Relaxed surfaces of FeCoNi2 (P4/mmm)

Miller indices refer to the conventional cell with roughly a = 3.5 Å, c = 3.5 Å. A slab's termination, or an adsorbate's site, needn't be the most stable one. Unless it was free, the lattice is the bulk crystal's, which may come from another functional.

A (111) slab (5 Co, 5 Fe and 10 Ni atoms, net moment 29.5 μB), relaxed in RPBE:
20
Lattice="5.01 0 0 2.505 4.4224 0 0 0 22.3976" pbc="T T F"
Ni 1.254 0.828 7.105
Ni 3.757 0.828 7.105
Co 2.505 3.04 7.12
Fe 5.01 3.025 7.111
Fe 2.505 1.579 9.12
Co 5.01 1.588 9.115
Ni 3.761 3.788 9.137
Ni 6.259 3.788 9.137
Co 2.505 0.166 11.199
Fe 5.01 0.166 11.199
Ni 3.758 2.377 11.199
Ni 6.263 2.377 11.199
Ni 1.256 0.965 13.26
Ni 3.754 0.965 13.26
Co 2.505 3.165 13.282
Fe 5.01 3.174 13.277
Fe 2.505 1.728 15.286
Co 5.01 1.714 15.278
Ni 3.759 3.926 15.293
Ni 6.262 3.926 15.293

A (111) slab with C added as an adsorbate (1 C, 15 Co, 15 Fe and 30 Ni atoms, net moment 85.8 μB), relaxed in RPBE with the first 36 atoms held:
61
Lattice="7.5151 4.4224 0 -7.5151 4.4224 0 0 0 22.3976" pbc="T T F"
Ni -1.254 0.828 5.855
Ni 1.254 0.828 5.855
Fe -5.01 3.025 5.861
Co -2.505 3.04 5.87
Fe 0 3.025 5.861
Co 2.505 3.04 5.87
Fe 5.01 3.025 5.861
Ni -3.759 5.25 5.855
Ni -1.252 5.25 5.855
Ni 1.252 5.25 5.855
Ni 3.759 5.25 5.855
Co 0 7.462 5.87
Fe -2.505 1.579 7.87
Co 0 1.588 7.865
Fe 2.505 1.579 7.87
Ni -6.259 3.788 7.887
Ni -3.761 3.788 7.887
Ni -1.249 3.788 7.887
Ni 1.249 3.788 7.887
Ni 3.761 3.788 7.887
Ni 6.259 3.788 7.887
Co -2.505 6.011 7.865
Fe 0 6.001 7.87
Co 2.505 6.011 7.865
Fe 0 0.166 9.949
Ni -3.758 2.377 9.949
Ni -1.253 2.377 9.949
Ni 1.253 2.377 9.949
Ni 3.758 2.377 9.949
Co -5.01 4.588 9.949
Fe -2.505 4.588 9.949
Co 0 4.588 9.949
Fe 2.505 4.588 9.949
Co 5.01 4.588 9.949
Ni -1.253 6.799 9.949
Ni 1.253 6.799 9.949
Ni -1.248 0.964 12.008
Ni 1.26 0.96 12.014
Fe -5.01 3.173 11.989
Co -2.512 3.167 12.038
Fe -0.001 3.171 12.025
Co 2.505 3.175 12.027
Fe 5.012 3.171 12.025
Ni -3.765 5.382 12.014
Ni -1.257 5.386 12.008
Ni 1.244 5.393 12
Ni 3.766 5.393 12
Co 0.007 7.589 12.038
Fe -2.482 1.714 14.041
Co -0.016 1.735 14.028
Fe 2.505 1.782 14.035
Ni -1.248 3.934 14.041
Ni 1.243 3.917 14.042
Ni 3.767 3.917 14.042
Ni 6.258 3.934 14.041
Co 2.505 6.048 14.047
Fe -0.023 6.136 14.041
Co -2.489 6.157 14.028
Ni -6.291 3.975 14.115
Ni -3.729 3.975 14.115
C -5.01 3.06 15.014

A (111) slab with C added as an adsorbate (1 C, 15 Co, 15 Fe and 30 Ni atoms, net moment 85.4 μB), relaxed in RPBE with the first 36 atoms held:
61
Lattice="7.5151 4.4224 0 -7.5151 4.4224 0 0 0 22.3976" pbc="T T F"
Ni -1.254 0.828 5.855
Ni 1.254 0.828 5.855
Fe -5.01 3.025 5.861
Co -2.505 3.04 5.87
Fe 0 3.025 5.861
Co 2.505 3.04 5.87
Fe 5.01 3.025 5.861
Ni -3.759 5.25 5.855
Ni -1.252 5.25 5.855
Ni 1.252 5.25 5.855
Ni 3.759 5.25 5.855
Co 0 7.462 5.87
Fe -2.505 1.579 7.87
Co 0 1.588 7.865
Fe 2.505 1.579 7.87
Ni -6.259 3.788 7.887
Ni -3.761 3.788 7.887
Ni -1.249 3.788 7.887
Ni 1.249 3.788 7.887
Ni 3.761 3.788 7.887
Ni 6.259 3.788 7.887
Co -2.505 6.011 7.865
Fe 0 6.001 7.87
Co 2.505 6.011 7.865
Fe 0 0.166 9.949
Ni -3.758 2.377 9.949
Ni -1.253 2.377 9.949
Ni 1.253 2.377 9.949
Ni 3.758 2.377 9.949
Co -5.01 4.588 9.949
Fe -2.505 4.588 9.949
Co 0 4.588 9.949
Fe 2.505 4.588 9.949
Co 5.01 4.588 9.949
Ni -1.253 6.799 9.949
Ni 1.253 6.799 9.949
Ni -1.254 0.965 12.003
Ni 1.258 0.959 12.01
Fe -5.006 3.171 12.026
Co -2.51 3.172 12.033
Fe 0.003 3.17 12.029
Co 2.51 3.163 12.029
Fe 5.011 3.173 12.01
Ni -3.758 5.386 11.992
Ni -1.255 5.386 12.013
Ni 1.252 5.386 12.002
Ni 3.763 5.38 12.005
Co 0 7.585 12.03
Fe -2.5 1.723 14.024
Co -0.007 1.721 14.027
Ni -6.282 3.921 14.035
Ni -1.226 3.915 14.039
Ni 1.253 3.938 14.036
Ni 6.264 3.941 14.029
Ni 3.763 3.951 14.029
Fe 0.024 6.15 14.036
Co 2.506 6.146 14.014
Fe 2.42 1.776 14.07
Ni -3.751 3.889 14.118
Co -2.424 6.184 14.077
C -3.738 5.475 15.006

A (111) slab with O added as an adsorbate (15 Co, 15 Fe, 30 Ni and 1 O atoms, net moment 87.6 μB), relaxed in RPBE with the first 36 atoms held:
61
Lattice="7.5151 4.4224 0 -7.5151 4.4224 0 0 0 22.3976" pbc="T T F"
Ni -1.254 0.828 5.855
Ni 1.254 0.828 5.855
Fe -5.01 3.025 5.861
Co -2.505 3.04 5.87
Fe 0 3.025 5.861
Co 2.505 3.04 5.87
Fe 5.01 3.025 5.861
Ni -3.759 5.25 5.855
Ni -1.252 5.25 5.855
Ni 1.252 5.25 5.855
Ni 3.759 5.25 5.855
Co 0 7.462 5.87
Fe -2.505 1.579 7.87
Co 0 1.588 7.865
Fe 2.505 1.579 7.87
Ni -6.259 3.788 7.887
Ni -3.761 3.788 7.887
Ni -1.249 3.788 7.887
Ni 1.249 3.788 7.887
Ni 3.761 3.788 7.887
Ni 6.259 3.788 7.887
Co -2.505 6.011 7.865
Fe 0 6.001 7.87
Co 2.505 6.011 7.865
Fe 0 0.166 9.949
Ni -3.758 2.377 9.949
Ni -1.253 2.377 9.949
Ni 1.253 2.377 9.949
Ni 3.758 2.377 9.949
Co -5.01 4.588 9.949
Fe -2.505 4.588 9.949
Co 0 4.588 9.949
Fe 2.505 4.588 9.949
Co 5.01 4.588 9.949
Ni -1.253 6.799 9.949
Ni 1.253 6.799 9.949
Ni -1.256 0.942 12.025
Ni 1.256 0.963 11.997
Fe -5.006 3.172 12.009
Co -2.505 3.164 12.017
Fe -0.002 3.172 12.014
Co 2.501 3.164 12.018
Fe 5.004 3.171 12.034
Ni -3.754 5.391 12.013
Ni -1.252 5.396 12.027
Ni 1.247 5.39 12.013
Ni 3.764 5.387 11.997
Co 0.002 7.585 12.044
Fe -2.51 1.737 14.021
Co 0.012 1.723 14.01
Fe 2.506 1.729 14.017
Ni -6.223 3.945 14.017
Ni -3.751 3.925 14.023
Ni -1.249 3.888 14.017
Ni 1.25 3.923 14.027
Ni 3.718 3.954 14.022
Co 2.509 6.144 14.009
Ni 6.265 3.98 14.127
Co -2.536 6.123 14.111
Fe 0.04 6.132 14.122
O -1.253 6.868 15.251

A (111) slab with O added as an adsorbate (15 Co, 15 Fe, 30 Ni and 1 O atoms, net moment 87.6 μB), relaxed in RPBE with the first 36 atoms held:
61
Lattice="7.5151 4.4224 0 -7.5151 4.4224 0 0 0 22.3976" pbc="T T F"
Ni -1.254 0.828 5.855
Ni 1.254 0.828 5.855
Fe -5.01 3.025 5.861
Co -2.505 3.04 5.87
Fe 0 3.025 5.861
Co 2.505 3.04 5.87
Fe 5.01 3.025 5.861
Ni -3.759 5.25 5.855
Ni -1.252 5.25 5.855
Ni 1.252 5.25 5.855
Ni 3.759 5.25 5.855
Co 0 7.462 5.87
Fe -2.505 1.579 7.87
Co 0 1.588 7.865
Fe 2.505 1.579 7.87
Ni -6.259 3.788 7.887
Ni -3.761 3.788 7.887
Ni -1.249 3.788 7.887
Ni 1.249 3.788 7.887
Ni 3.761 3.788 7.887
Ni 6.259 3.788 7.887
Co -2.505 6.011 7.865
Fe 0 6.001 7.87
Co 2.505 6.011 7.865
Fe 0 0.166 9.949
Ni -3.758 2.377 9.949
Ni -1.253 2.377 9.949
Ni 1.253 2.377 9.949
Ni 3.758 2.377 9.949
Co -5.01 4.588 9.949
Fe -2.505 4.588 9.949
Co 0 4.588 9.949
Fe 2.505 4.588 9.949
Co 5.01 4.588 9.949
Ni -1.253 6.799 9.949
Ni 1.253 6.799 9.949
Ni -1.253 0.964 12.005
Ni 1.246 0.967 12.019
Fe -5.007 3.17 12.015
Co -2.506 3.157 12.033
Fe 0.002 3.159 12.032
Co 2.503 3.162 12.02
Fe 5.022 3.176 12.031
Ni -3.762 5.385 12.001
Ni -1.248 5.382 11.997
Ni 1.251 5.385 12
Ni 3.768 5.388 12.013
Co -0.01 7.591 12.038
Fe 2.512 1.724 14.021
Ni -6.222 3.897 14.024
Ni -3.757 3.929 14.027
Ni 1.254 3.934 14.023
Ni 3.725 3.904 14.022
Ni -1.249 3.969 14.017
Co -2.502 6.138 14.006
Fe 0.004 6.146 14.019
Co 2.508 6.137 14.012
Co 0.052 1.735 14.117
Fe -2.551 1.75 14.118
Ni 6.27 3.872 14.136
O -1.259 1.016 15.233
